Relaxed point defects in Ru3SeS5 (P212121)

Each is one defect in a periodic cell, named by the atoms that it adds and removes. Nearby atoms may have rearranged, and its site needn't be the most stable one. Unless it was free, the lattice is the bulk crystal's, which may come from another functional.

Ru in place of one Se atom (Ru49S80Se15, charge +1, atomic moments summing to 1 μB), loosely relaxed in r2SCAN:
144
Lattice="0 11.3826 0 -11.3819 5.6913 0 0 0 17.0771" pbc="T T T"
Ru -8.545 8.537 0.011
Ru -11.354 11.37 0.048
Ru -11.355 5.677 0.054
Ru -5.667 5.679 0.054
Ru -5.662 11.368 0.052
S -0.614 2.199 0.626
S -7.875 5.037 0.616
S -2.186 5.035 0.632
S -6.317 7.886 0.645
S -0.631 7.905 0.632
S -7.871 10.741 0.631
S -2.191 10.723 0.627
S -6.314 13.596 0.637
Se -3.483 2.172 2.17
S -5.05 5.017 2.233
Se -3.481 7.858 2.17
S -10.725 10.725 2.212
S -5.039 10.712 2.23
Se -9.18 13.566 2.173
S -10.748 16.418 2.222
Ru -9.096 7.932 2.252
Ru -2.831 5.63 2.849
Ru -8.538 5.698 2.82
Ru -11.334 8.514 2.822
Ru -5.699 8.519 2.846
Ru -8.534 11.329 2.828
Ru -2.826 11.324 2.845
Ru -0.026 8.527 2.857
Ru -5.714 14.218 2.86
S -0.627 0.605 3.481
S -2.209 3.478 3.543
S -6.303 6.303 3.49
S -0.634 6.3 3.485
S -2.182 9.168 3.531
S -6.319 11.991 3.485
S -7.862 14.838 3.543
S -7.848 9.166 3.575
S -9.209 6.333 5.009
S -3.5 6.32 5.011
S -9.191 12.008 5.007
S -3.499 12.011 5.008
S -5.057 3.457 5.057
S -10.749 9.16 5.066
S -5.049 9.153 5.052
S -10.744 14.839 5.052
Ru -2.865 2.787 5.691
Ru -11.354 5.688 5.667
Ru -5.661 5.686 5.676
Ru -8.56 8.472 5.718
Ru -2.86 8.479 5.687
Ru -11.35 11.379 5.671
Ru -5.658 11.375 5.672
Ru -8.55 14.167 5.69
S -0.655 2.177 6.297
S -6.34 7.87 6.309
S -0.648 7.871 6.3
S -6.339 13.56 6.304
Se -7.893 5.017 6.356
Se -2.201 5.021 6.366
Se -7.887 10.711 6.37
Se -2.201 10.709 6.364
S -3.511 2.186 7.902
S -5.068 5.057 7.901
S -9.203 7.877 7.908
S -3.509 7.878 7.9
S -5.066 10.748 7.899
S -10.758 10.752 7.901
S -9.202 13.57 7.9
S -10.759 16.441 7.897
Ru -0.027 2.834 8.478
Ru -5.716 8.524 8.481
Ru -0.027 8.526 8.478
Ru -5.718 14.214 8.482
Ru -8.569 5.699 8.592
Ru -2.877 5.698 8.596
Ru -8.566 11.392 8.596
Ru -2.876 11.389 8.595
S -0.663 0.653 9.171
S -2.215 3.475 9.177
S -6.354 6.343 9.171
S -0.664 6.345 9.171
S -7.903 9.168 9.181
S -2.214 9.166 9.177
S -6.353 12.035 9.173
S -7.905 14.857 9.175
Se -5.041 3.516 10.712
Se -10.731 9.208 10.71
Se -5.04 9.208 10.71
Se -10.732 14.899 10.71
S -9.178 6.356 10.775
S -3.488 6.356 10.774
S -9.179 12.049 10.774
S -3.487 12.047 10.775
Ru -0.013 0.057 11.384
Ru -2.812 2.851 11.399
Ru -5.705 5.748 11.385
Ru -0.015 5.748 11.383
Ru -8.502 8.543 11.398
Ru -2.813 8.542 11.398
Ru -5.705 11.44 11.385
Ru -8.504 14.235 11.399
S -7.902 5.077 12.022
S -2.212 5.076 12.019
S -7.902 10.77 12.016
S -2.212 10.767 12.019
S -0.658 2.213 12.062
S -6.348 7.905 12.062
S -0.659 7.904 12.063
S -6.349 13.596 12.065
S -5.035 5.059 13.541
S -10.725 10.754 13.539
S -5.034 10.751 13.54
S -10.725 16.443 13.541
S -3.483 2.227 13.586
S -9.173 7.92 13.589
S -3.484 7.918 13.585
S -9.175 13.613 13.586
Ru -5.674 2.904 14.222
Ru -8.569 5.701 14.216
Ru -2.879 5.695 14.212
Ru -11.363 8.595 14.222
Ru -5.676 8.596 14.221
Ru -8.567 11.389 14.21
Ru -2.878 11.385 14.212
Ru -11.366 14.286 14.221
S -2.2 3.51 14.833
S -7.884 9.209 14.813
S -2.201 9.199 14.834
S -7.89 14.894 14.834
Se -0.647 0.668 14.891
Se -6.335 6.362 14.894
Se -0.647 6.363 14.891
Se -6.334 12.054 14.894
S -5.024 3.498 16.435
S -3.472 6.319 16.431
S -10.729 9.196 16.426
S -5.032 9.192 16.428
S -9.163 12.01 16.427
S -3.47 12.01 16.434
S -10.72 14.875 16.431
S -9.176 6.313 16.452
Ru -2.812 2.855 17.018
Ru -2.823 8.542 17.014
Ru -8.507 14.234 17.019

Ru in place of one S atom (Ru49S79Se16, charge +2), loosely relaxed in r2SCAN:
144
Lattice="0 11.3826 0 -11.3819 5.6913 0 0 0 17.0771" pbc="T T T"
Ru -11.36 5.686 0.062
Ru -5.669 5.688 0.063
Ru -11.354 11.377 0.056
Ru -5.662 11.379 0.065
S -7.877 5.035 0.649
S -2.19 5.039 0.643
S -0.637 7.911 0.642
S -7.858 10.741 0.641
S -2.19 10.728 0.64
S -6.323 13.609 0.649
S -0.636 2.211 0.655
S -6.315 7.894 0.66
Se -3.496 2.177 2.181
S -5.051 5.025 2.245
Se -9.2 7.852 2.203
Se -3.494 7.866 2.179
S -10.745 10.717 2.246
S -5.045 10.719 2.25
Se -9.189 13.558 2.18
S -10.747 16.406 2.245
Ru -2.833 5.633 2.849
Ru -8.522 11.318 2.846
Ru -0.038 2.837 2.865
Ru -8.525 5.626 2.852
Ru -5.729 8.529 2.86
Ru -0.037 8.531 2.861
Ru -2.834 11.324 2.851
Ru -5.725 14.224 2.862
S -0.638 0.614 3.491
S -2.189 3.48 3.535
S -6.327 6.302 3.491
S -0.637 6.306 3.488
S -7.879 9.167 3.532
S -2.188 9.17 3.533
S -6.325 11.997 3.489
S -7.878 14.856 3.534
S -9.193 6.319 5.015
S -3.5 6.323 5.01
S -9.192 12.014 5.01
S -3.5 12.015 5.011
S -5.054 3.461 5.056
S -10.749 9.153 5.058
S -5.054 9.153 5.057
S -10.747 14.843 5.053
Ru -2.861 2.79 5.688
Ru -11.349 5.687 5.677
Ru -5.658 5.688 5.677
Ru -8.552 8.479 5.687
Ru -2.861 8.48 5.686
Ru -11.349 11.38 5.675
Ru -5.658 11.379 5.676
Ru -8.551 14.17 5.685
S -0.648 2.18 6.3
S -6.338 7.871 6.299
S -0.646 7.873 6.298
S -6.336 13.564 6.299
Se -7.889 5.019 6.362
Se -2.199 5.022 6.361
Se -7.89 10.712 6.36
Se -2.2 10.713 6.361
S -3.507 2.189 7.897
S -5.062 5.061 7.897
S -9.203 7.878 7.896
S -3.507 7.881 7.895
S -10.755 10.753 7.897
S -5.063 10.753 7.897
S -9.199 13.573 7.896
S -10.755 16.443 7.896
Ru -0.026 2.837 8.479
Ru -5.718 8.528 8.481
Ru -0.024 8.528 8.478
Ru -5.716 14.219 8.48
Ru -8.564 5.698 8.595
Ru -2.873 5.7 8.595
Ru -8.562 11.391 8.6
Ru -2.873 11.391 8.596
S -0.66 0.657 9.167
S -2.214 3.477 9.172
S -6.349 6.343 9.167
S -0.659 6.347 9.165
S -7.9 9.171 9.164
S -2.21 9.17 9.168
S -6.348 12.04 9.168
S -7.901 14.859 9.168
Se -5.038 3.517 10.706
Se -10.731 9.213 10.702
Se -5.026 9.212 10.705
Se -10.728 14.906 10.703
S -9.18 6.356 10.76
S -3.481 6.354 10.768
S -3.481 12.05 10.77
S -9.181 12.059 10.771
Ru -0.01 0.063 11.387
Ru -2.812 2.852 11.396
Ru -5.699 5.747 11.391
Ru -0.006 5.755 11.383
Ru -2.803 8.543 11.391
Ru -8.49 8.56 11.372
Ru -5.697 11.439 11.391
Ru -8.503 14.239 11.392
S -7.898 5.072 12.018
S -2.209 5.078 12.014
S -6.336 7.9 12.041
S -7.884 10.768 11.999
S -2.207 10.77 12.017
S -0.666 2.215 12.061
S -0.652 7.911 12.056
S -6.348 13.601 12.062
S -5.029 5.061 13.539
S -9.25 7.835 13.52
S -10.751 10.764 13.532
S -5.025 10.766 13.533
S -10.736 16.44 13.539
S -3.483 2.23 13.583
S -3.434 7.905 13.567
S -9.189 13.652 13.57
Ru -5.681 2.905 14.226
Ru -0.019 2.917 14.239
Ru -8.563 5.662 14.218
Ru -2.872 5.692 14.211
Ru -5.739 8.631 14.246
Ru -8.555 11.321 14.242
Ru -2.882 11.384 14.215
Ru -11.374 14.294 14.223
S -2.213 3.516 14.843
Ru -7.968 9.132 14.761
S -2.207 9.2 14.84
S -7.89 14.882 14.841
Se -0.655 0.673 14.906
Se -6.339 6.347 14.913
Se -0.644 6.373 14.905
Se -6.325 12.053 14.918
S -5.027 3.501 16.444
S -3.47 6.321 16.441
S -10.747 9.211 16.445
S -3.464 12.018 16.444
S -10.73 14.884 16.441
S -9.176 6.292 16.453
S -5.036 9.213 16.452
S -9.173 12.02 16.453
Ru -2.816 2.857 17.024
Ru -2.827 8.546 17.015
Ru -8.486 8.564 16.956
Ru -8.513 14.237 17.016

Ru in place of one S atom (Ru49S79Se16, charge +4), loosely relaxed in r2SCAN:
144
Lattice="0 11.3826 0 -11.3819 5.6913 0 0 0 17.0771" pbc="T T T"
Ru -5.643 11.381 0.045
Ru -11.329 5.707 0.072
Ru -5.647 5.683 0.052
Ru -11.346 11.394 0.052
S -2.185 5.048 0.618
S -6.28 7.877 0.577
S -0.617 7.928 0.627
S -7.86 10.748 0.582
S -2.159 10.746 0.62
S -6.306 13.611 0.614
S -0.581 2.241 0.655
S -7.865 5.059 0.651
Se -3.481 2.188 2.156
S -5.034 5.021 2.219
Se -3.447 7.872 2.157
S -5 10.737 2.163
S -10.792 10.757 2.204
Se -9.19 13.606 2.179
S -10.719 16.462 2.249
Se -8.967 8.088 2.388
Ru -5.783 8.503 2.805
Ru -8.57 11.263 2.819
Ru -2.835 11.328 2.837
Ru -2.842 5.639 2.851
Ru -8.488 5.673 2.901
Ru -0.031 8.545 2.875
Ru -11.377 8.584 2.894
Ru -5.72 14.226 2.851
S -6.301 12.033 3.432
S -0.62 0.642 3.49
S -2.174 3.476 3.519
S -6.317 6.265 3.495
S -0.651 6.333 3.497
S -2.183 9.186 3.533
S -7.88 14.879 3.536
Ru -7.408 9.65 3.995
S -5.056 3.436 5.048
S -9.228 6.267 5.045
S -3.498 6.299 5.016
S -9.253 12.043 5.03
S -3.511 11.997 4.992
S -5.023 9.102 5.063
S -10.79 9.162 5.064
S -10.764 14.848 5.061
Ru -8.577 8.433 5.631
Ru -5.734 11.297 5.595
Ru -2.876 2.774 5.686
Ru -11.367 5.685 5.687
Ru -5.663 5.672 5.685
Ru -2.859 8.469 5.683
Ru -11.366 11.387 5.685
Ru -8.563 14.161 5.687
S -0.669 2.169 6.317
S -6.322 7.805 6.338
S -0.656 7.875 6.321
S -6.358 13.554 6.296
Se -7.889 4.998 6.391
Se -2.213 5.004 6.377
Se -7.952 10.721 6.413
Se -2.221 10.704 6.369
S -3.518 2.174 7.901
S -5.067 5.042 7.914
S -3.504 7.867 7.911
S -5.084 10.73 7.905
S -10.785 10.754 7.921
S -9.213 13.575 7.923
S -10.775 16.436 7.917
S -9.205 7.865 7.959
Ru -0.032 2.829 8.479
Ru -5.729 8.512 8.475
Ru -0.037 8.521 8.489
Ru -5.726 14.2 8.477
Ru -8.564 5.695 8.604
Ru -2.879 5.685 8.602
Ru -8.576 11.388 8.616
Ru -2.891 11.379 8.59
S -0.673 0.645 9.185
S -2.219 3.467 9.193
S -6.354 6.329 9.191
S -0.673 6.342 9.189
S -7.904 9.162 9.201
S -2.222 9.159 9.184
S -6.361 12.031 9.18
S -7.912 14.849 9.191
Se -5.042 3.51 10.716
Se -10.735 9.206 10.726
Se -5.041 9.201 10.72
Se -10.736 14.899 10.726
S -9.179 6.354 10.798
S -3.486 6.351 10.785
S -3.487 12.044 10.781
S -9.178 12.051 10.797
Ru -0.014 0.06 11.394
Ru -2.811 2.849 11.4
Ru -5.705 5.745 11.388
Ru -0.012 5.75 11.389
Ru -8.501 8.541 11.408
Ru -2.813 8.541 11.401
Ru -5.705 11.437 11.384
Ru -8.502 14.233 11.408
S -7.902 5.077 12.033
S -2.209 5.075 12.024
S -7.898 10.766 12.028
S -2.21 10.768 12.021
S -0.657 2.214 12.078
S -6.348 7.9 12.069
S -0.659 7.906 12.072
S -6.347 13.595 12.069
S -5.025 5.06 13.545
S -10.719 10.754 13.548
S -5.024 10.754 13.541
S -3.474 2.232 13.591
S -9.166 7.923 13.605
S -3.475 7.92 13.59
S -9.171 13.616 13.599
S -10.72 16.451 13.555
Ru -5.667 2.91 14.226
Ru -8.56 5.7 14.23
Ru -2.87 5.696 14.214
Ru -11.352 8.6 14.232
Ru -5.663 8.599 14.221
Ru -8.564 11.393 14.218
Ru -2.868 11.391 14.215
Ru -11.358 14.294 14.227
S -2.185 3.514 14.835
S -7.885 9.198 14.846
S -2.184 9.207 14.83
S -7.882 14.907 14.842
Se -0.631 0.679 14.907
Se -6.325 6.362 14.888
Se -0.639 6.369 14.887
Se -6.328 12.06 14.882
S -5.008 3.501 16.427
S -3.459 6.324 16.424
S -10.691 9.203 16.448
S -5 9.206 16.407
S -9.168 12.037 16.419
S -3.448 12.026 16.422
S -10.71 14.902 16.44
S -9.138 6.35 16.479
Ru -2.803 2.865 17.014
Ru -2.811 8.565 17.012
Ru -8.501 14.24 17.026
Ru -8.454 8.587 17.057

Ru in place of one S atom (Ru49S79Se16, charge -2), loosely relaxed in r2SCAN:
144
Lattice="0 11.3826 0 -11.3819 5.6913 0 0 0 17.0771" pbc="T T T"
Ru -5.664 11.368 0.049
Ru -5.663 5.677 0.05
Ru -11.354 11.368 0.052
Ru -11.354 17.058 0.057
S -7.869 5.029 0.646
S -2.178 5.03 0.641
S -6.327 7.895 0.646
S -0.635 7.897 0.644
S -7.869 10.72 0.645
S -2.178 10.722 0.641
S -6.327 13.585 0.643
S -0.638 2.204 0.65
Se -3.499 2.166 2.169
S -5.041 5.02 2.227
Se -9.189 7.859 2.169
Se -3.496 7.857 2.165
S -10.731 10.713 2.228
S -5.04 10.712 2.225
Se -9.188 13.551 2.168
S -10.731 16.405 2.231
Ru -8.518 11.32 2.848
Ru -2.827 11.32 2.85
Ru -0.031 2.842 2.864
Ru -8.519 5.628 2.854
Ru -2.827 5.628 2.85
Ru -5.719 8.534 2.853
Ru -0.028 8.536 2.859
Ru -5.723 14.221 2.857
S -0.636 0.622 3.493
S -2.181 3.477 3.531
S -6.326 6.31 3.486
S -0.636 6.314 3.486
S -7.869 9.172 3.527
S -2.178 9.17 3.526
S -6.33 12.001 3.486
S -7.871 14.86 3.527
S -5.048 3.463 5.046
S -9.192 6.337 5.003
S -3.498 6.324 5.004
S -10.734 9.161 5.045
S -5.038 9.154 5.04
S -9.19 12.025 5.007
S -3.505 12.014 5.004
S -10.734 14.858 5.045
Ru -2.859 2.783 5.68
Ru -11.346 5.696 5.68
Ru -5.658 5.685 5.667
Ru -8.548 8.488 5.651
Ru -2.837 8.477 5.676
Ru -11.351 11.383 5.67
Ru -5.659 11.377 5.67
Ru -8.548 14.186 5.675
S -0.655 2.18 6.313
S -6.331 7.86 6.291
S -0.638 7.875 6.303
S -6.345 13.559 6.305
Se -7.886 5.025 6.369
Se -2.192 5.012 6.361
Se -7.884 10.703 6.385
Se -2.19 10.708 6.365
S -3.528 2.182 7.893
S -5.056 5.051 7.891
S -9.213 7.891 7.895
S -3.472 7.868 7.878
S -5.053 10.736 7.881
S -10.76 10.755 7.885
S -9.212 13.612 7.88
S -10.742 16.445 7.898
Ru -5.688 8.503 8.435
Ru -0.067 2.839 8.484
Ru -0.02 8.548 8.481
Ru -5.726 14.214 8.48
Ru -8.556 5.693 8.601
Ru -2.862 5.703 8.586
Ru -8.593 11.428 8.579
Ru -2.875 11.395 8.591
S -0.673 0.667 9.182
S -2.225 3.487 9.181
S -6.359 6.367 9.175
S -0.659 6.356 9.172
Ru -7.932 9.157 9.171
S -2.198 9.178 9.181
S -6.371 12.036 9.172
S -7.905 14.883 9.182
Se -5.045 3.517 10.704
Se -10.716 9.214 10.703
Se -5.056 9.202 10.689
Se -10.729 14.908 10.71
S -9.194 6.354 10.782
S -3.496 6.359 10.761
S -3.502 12.047 10.765
S -9.194 12.053 10.769
Ru -0.021 0.058 11.396
Ru -2.825 2.846 11.397
Ru -5.707 5.746 11.389
Ru -0.016 5.751 11.392
Ru -8.527 8.508 11.441
Ru -2.82 8.538 11.397
Ru -5.72 11.431 11.38
Ru -8.509 14.226 11.403
S -7.907 5.067 12.033
S -2.215 5.067 12.021
S -7.909 10.754 12.024
S -2.217 10.76 12.023
S -0.666 2.214 12.078
S -6.361 7.895 12.071
S -0.668 7.903 12.066
S -6.357 13.588 12.065
S -5.036 5.056 13.539
S -10.724 10.745 13.546
S -5.036 10.748 13.536
S -10.726 16.441 13.548
S -3.496 2.224 13.582
S -9.198 7.901 13.634
S -3.494 7.915 13.578
S -9.183 13.603 13.583
Ru -5.681 2.903 14.22
Ru -8.571 5.691 14.23
Ru -2.882 5.695 14.21
Ru -11.375 8.596 14.242
Ru -5.677 8.597 14.22
Ru -8.571 11.387 14.216
Ru -2.882 11.389 14.21
Ru -11.371 14.289 14.222
S -2.2 3.518 14.844
S -2.197 9.208 14.842
S -7.887 14.894 14.844
Se -0.657 0.676 14.91
Se -6.343 6.368 14.904
Se -0.652 6.367 14.901
S -7.887 9.206 14.861
Se -6.343 12.056 14.901
S -5.019 3.504 16.427
S -9.169 6.325 16.438
S -3.48 6.33 16.426
S -10.711 9.193 16.438
S -5.019 9.194 16.427
S -9.17 12.018 16.43
S -3.481 12.021 16.427
S -10.71 14.885 16.43
Ru -2.818 2.856 17.021
Ru -8.503 8.546 17.03
Ru -2.816 8.547 17.018
Ru -8.505 14.236 17.02

Ru in place of one S atom (Ru49S79Se16, charge +3, atomic moments summing to 1 μB), loosely relaxed in r2SCAN:
144
Lattice="0 11.3826 0 -11.3819 5.6913 0 0 0 17.0771" pbc="T T T"
Ru -11.361 5.684 0.058
Ru -5.67 5.681 0.06
Ru -11.357 11.374 0.054
Ru -5.664 11.375 0.063
S -7.875 5.032 0.648
S -2.192 5.04 0.646
S -0.637 7.911 0.643
S -7.858 10.743 0.64
S -2.194 10.729 0.641
S -0.637 2.207 0.655
S -6.314 7.888 0.662
S -6.32 13.607 0.65
Se -3.497 2.174 2.184
S -5.049 5.027 2.245
Se -9.204 7.845 2.208
Se -3.494 7.863 2.18
S -10.747 10.721 2.244
Se -9.191 13.555 2.182
S -10.747 16.406 2.243
S -5.045 10.721 2.251
Ru -8.524 11.314 2.849
Ru -0.038 2.84 2.862
Ru -8.521 5.625 2.851
Ru -2.832 5.63 2.854
Ru -5.73 8.531 2.861
Ru -0.037 8.532 2.861
Ru -2.833 11.323 2.854
Ru -5.725 14.226 2.862
S -0.637 0.613 3.489
S -2.191 3.478 3.538
S -6.324 6.302 3.49
S -0.637 6.308 3.488
S -7.879 9.165 3.532
S -2.19 9.168 3.532
S -6.325 11.998 3.488
S -7.88 14.852 3.535
S -9.193 6.319 5.017
S -3.501 6.323 5.012
S -9.193 12.013 5.011
S -3.501 12.014 5.014
S -5.052 3.461 5.057
S -10.748 9.154 5.059
S -5.054 9.153 5.059
S -10.748 14.843 5.054
Ru -2.858 2.788 5.688
Ru -11.35 5.688 5.675
Ru -5.659 5.687 5.676
Ru -8.55 8.478 5.686
Ru -2.861 8.479 5.684
Ru -11.351 11.38 5.673
Ru -5.661 11.379 5.677
Ru -8.55 14.168 5.684
S -0.645 2.181 6.3
S -6.337 7.871 6.3
S -0.646 7.874 6.298
S -6.335 13.564 6.3
Se -7.888 5.017 6.359
Se -2.199 5.02 6.361
Se -7.891 10.712 6.36
Se -2.2 10.712 6.359
S -3.508 2.194 7.898
S -5.061 5.061 7.896
S -9.205 7.881 7.896
S -3.507 7.885 7.894
S -10.756 10.754 7.895
S -5.061 10.753 7.898
S -9.199 13.578 7.895
S -10.756 16.443 7.896
Ru -0.024 2.838 8.481
Ru -5.721 8.529 8.485
Ru -0.025 8.528 8.478
Ru -5.717 14.221 8.479
Ru -8.562 5.703 8.59
Ru -2.872 5.704 8.591
Ru -8.563 11.395 8.602
Ru -2.87 11.397 8.591
S -0.658 0.655 9.167
S -2.217 3.483 9.172
S -6.345 6.34 9.167
S -0.658 6.347 9.164
S -7.899 9.174 9.162
S -2.211 9.174 9.166
S -6.346 12.041 9.167
S -7.901 14.862 9.166
Se -5.038 3.517 10.706
Se -10.729 9.219 10.702
Se -5.024 9.217 10.704
Se -10.73 14.908 10.701
S -9.177 6.352 10.756
S -3.48 6.354 10.764
S -3.479 12.048 10.767
S -9.182 12.06 10.77
Ru -0.009 0.066 11.392
Ru -2.812 2.851 11.395
Ru -5.698 5.748 11.393
Ru -0.004 5.759 11.386
Ru -2.803 8.542 11.389
Ru -8.487 8.556 11.401
Ru -5.698 11.442 11.392
Ru -8.504 14.239 11.395
S -7.896 5.074 12.015
S -2.211 5.078 12.01
S -6.327 7.897 12.043
S -7.88 10.777 12.003
S -2.208 10.77 12.014
S -0.671 2.218 12.056
S -0.652 7.915 12.055
S -6.347 13.604 12.061
S -5.027 5.06 13.54
S -9.276 7.815 13.502
S -10.749 10.772 13.53
S -5.023 10.769 13.531
S -10.742 16.436 13.543
S -3.481 2.229 13.584
S -3.435 7.907 13.564
S -9.19 13.659 13.571
Ru -5.681 2.909 14.224
Ru -8.57 5.685 14.217
Ru -2.87 5.693 14.21
Ru -11.378 8.608 14.231
Ru -8.551 11.316 14.245
Ru -2.881 11.385 14.213
Ru -11.376 14.294 14.223
Ru -5.737 8.634 14.251
Ru -7.981 9.114 14.738
S -2.215 3.517 14.845
S -2.212 9.198 14.842
S -7.888 14.876 14.844
Se -0.658 0.673 14.907
Se -6.332 6.347 14.916
Se -0.646 6.374 14.906
Se -6.322 12.053 14.918
S -5.025 3.495 16.446
S -3.469 6.32 16.442
S -3.464 12.017 16.444
S -10.73 14.88 16.442
S -9.182 6.292 16.458
S -10.747 9.21 16.454
S -5.038 9.209 16.457
S -9.177 12.021 16.456
Ru -2.81 2.856 17.027
Ru -2.826 8.545 17.018
Ru -8.485 8.565 16.95
Ru -8.511 14.238 17.02

Ru in place of one S atom (Ru49S79Se16, charge +1, atomic moments summing to 1 μB), loosely relaxed in r2SCAN:
144
Lattice="0 11.3826 0 -11.3819 5.6913 0 0 0 17.0771" pbc="T T T"
Ru -11.359 5.683 0.062
Ru -5.666 5.687 0.059
Ru -11.352 11.377 0.057
Ru -5.668 11.375 0.063
S -0.636 2.214 0.648
S -7.877 5.035 0.647
S -2.188 5.038 0.638
S -6.315 7.903 0.642
S -0.636 7.908 0.641
S -7.868 10.733 0.64
S -2.19 10.728 0.638
S -6.325 13.603 0.644
Se -3.497 2.174 2.177
S -5.052 5.024 2.239
Se -9.202 7.849 2.208
Se -3.496 7.865 2.175
S -10.745 10.715 2.243
S -5.049 10.717 2.244
Se -9.189 13.554 2.177
S -10.746 16.404 2.243
Ru -2.835 5.631 2.848
Ru -8.524 11.317 2.849
Ru -0.039 2.835 2.868
Ru -8.527 5.625 2.857
Ru -5.727 8.529 2.86
Ru -0.036 8.529 2.862
Ru -2.836 11.323 2.851
Ru -5.724 14.221 2.861
S -0.64 0.613 3.491
S -2.191 3.478 3.533
S -6.328 6.302 3.488
S -0.638 6.305 3.487
S -7.879 9.164 3.534
S -2.188 9.168 3.531
S -6.328 11.996 3.487
S -7.877 14.854 3.532
S -9.192 6.319 5.016
S -3.501 6.323 5.008
S -9.193 12.013 5.009
S -3.501 12.015 5.01
S -5.056 3.462 5.053
S -10.75 9.152 5.057
S -5.056 9.153 5.053
S -10.747 14.843 5.053
Ru -2.864 2.79 5.688
Ru -11.349 5.688 5.679
Ru -5.657 5.689 5.677
Ru -8.554 8.48 5.691
Ru -2.864 8.481 5.686
Ru -11.348 11.38 5.677
Ru -5.658 11.38 5.676
Ru -8.552 14.17 5.686
S -0.65 2.181 6.302
S -6.34 7.872 6.3
S -0.648 7.873 6.298
S -6.338 13.565 6.3
Se -7.889 5.019 6.363
Se -2.2 5.022 6.361
Se -7.89 10.712 6.361
Se -2.2 10.712 6.361
S -3.509 2.19 7.898
S -5.063 5.062 7.898
S -9.204 7.879 7.899
S -3.508 7.883 7.896
S -10.755 10.753 7.898
S -5.064 10.753 7.897
S -9.199 13.574 7.897
S -10.754 16.444 7.898
Ru -0.027 2.838 8.48
Ru -5.718 8.529 8.48
Ru -0.026 8.53 8.476
Ru -5.717 14.22 8.479
Ru -8.563 5.699 8.596
Ru -2.873 5.701 8.594
Ru -8.562 11.392 8.599
Ru -2.873 11.392 8.595
S -0.66 0.658 9.17
S -2.214 3.479 9.174
S -6.349 6.346 9.17
S -0.659 6.349 9.167
S -7.9 9.172 9.173
S -2.209 9.171 9.171
S -6.349 12.041 9.17
S -7.901 14.86 9.172
Se -5.039 3.519 10.708
Se -10.729 9.213 10.707
Se -5.026 9.212 10.705
Se -10.727 14.907 10.704
S -9.178 6.361 10.767
S -3.481 6.357 10.77
S -9.18 12.059 10.771
S -3.482 12.051 10.771
Ru -0.01 0.064 11.386
Ru -2.813 2.853 11.395
Ru -5.7 5.75 11.389
Ru -0.009 5.755 11.382
Ru -2.8 8.545 11.391
Ru -8.485 8.565 11.378
Ru -5.697 11.442 11.387
Ru -8.501 14.242 11.392
S -7.898 5.074 12.021
S -2.21 5.079 12.016
S -6.336 7.906 12.049
S -7.887 10.771 12.007
S -2.205 10.771 12.019
S -0.668 2.217 12.062
S -0.65 7.912 12.058
S -6.348 13.601 12.064
S -5.029 5.062 13.542
S -10.745 10.762 13.531
S -5.02 10.761 13.532
S -10.733 16.439 13.541
S -3.485 2.23 13.586
S -9.256 7.832 13.551
S -3.433 7.909 13.573
S -9.183 13.651 13.576
Ru -5.681 2.903 14.225
Ru -0.027 2.915 14.229
Ru -8.564 5.658 14.213
Ru -2.871 5.694 14.211
Ru -5.695 8.62 14.218
Ru -8.559 11.347 14.221
Ru -2.879 11.383 14.215
Ru -11.37 14.293 14.224
S -2.214 3.516 14.843
Ru -7.962 9.133 14.767
S -2.2 9.2 14.841
S -7.889 14.886 14.844
Se -0.655 0.674 14.906
Se -6.339 6.359 14.905
Se -0.642 6.371 14.904
Se -6.33 12.049 14.911
S -5.031 3.501 16.441
S -3.47 6.322 16.438
S -10.733 9.206 16.438
S -5.035 9.203 16.447
S -9.168 12.013 16.446
S -3.469 12.016 16.443
S -10.726 14.882 16.441
S -9.173 6.295 16.455
Ru -2.823 2.857 17.022
Ru -2.824 8.546 17.017
Ru -8.505 8.553 16.992
Ru -8.514 14.234 17.019
